Relaxed crystal structures

TiNF (Pmmn), relaxed in r2SCAN+D4:
{"group": "Pmmn", "origin": 2, "cell": {"a": 3.049, "b": 3.924, "c": 5.749}, "sites": [["Ti", "2a", 0.25, 0.25, 0.142], ["N", "2b", 0.25, 0.75, 0.0808], ["F", "2b", 0.25, 0.75, 0.6271]]}

ZrNF (P4/nmm), relaxed in r2SCAN+D4:
{"group": "P4/nmm", "origin": 2, "cell": {"a": 3.703, "c": 5.305}, "sites": [["Zr", "2c", 0.25, 0.25, 0.1917], ["N", "2a", 0.75, 0.25, 0], ["F", "2b", 0.75, 0.25, 0.5]]}

ZrNF (Pmmn), relaxed in r2SCAN+D4:
{"group": "Pmmn", "origin": 2, "cell": {"a": 3.433, "b": 4.017, "c": 5.534}, "sites": [["Zr", "2a", 0.25, 0.25, 0.1759], ["N", "2b", 0.25, 0.75, 0.054], ["F", "2b", 0.25, 0.75, 0.5632]]}

ZrNF (Pnma), relaxed in r2SCAN+D4:
{"group": "Pnma", "cell": {"a": 7.292, "b": 3.521, "c": 5.594}, "sites": [["Zr", "4c", 0.162, 0.25, 0.1232], ["N", "4c", 0.3655, 0.25, 0.4072], ["F", "4c", 0.0984, 0.75, 0.3839]]}

HfNAt (Pmmn), relaxed in r2SCAN+D4:
{"group": "Pmmn", "origin": 2, "cell": {"a": 3.758, "b": 4.103, "c": 9.788}, "sites": [["Hf", "2a", 0.25, 0.25, 0.0834], ["N", "2b", 0.25, 0.75, 0.0244], ["At", "2b", 0.25, 0.75, 0.6732]]}
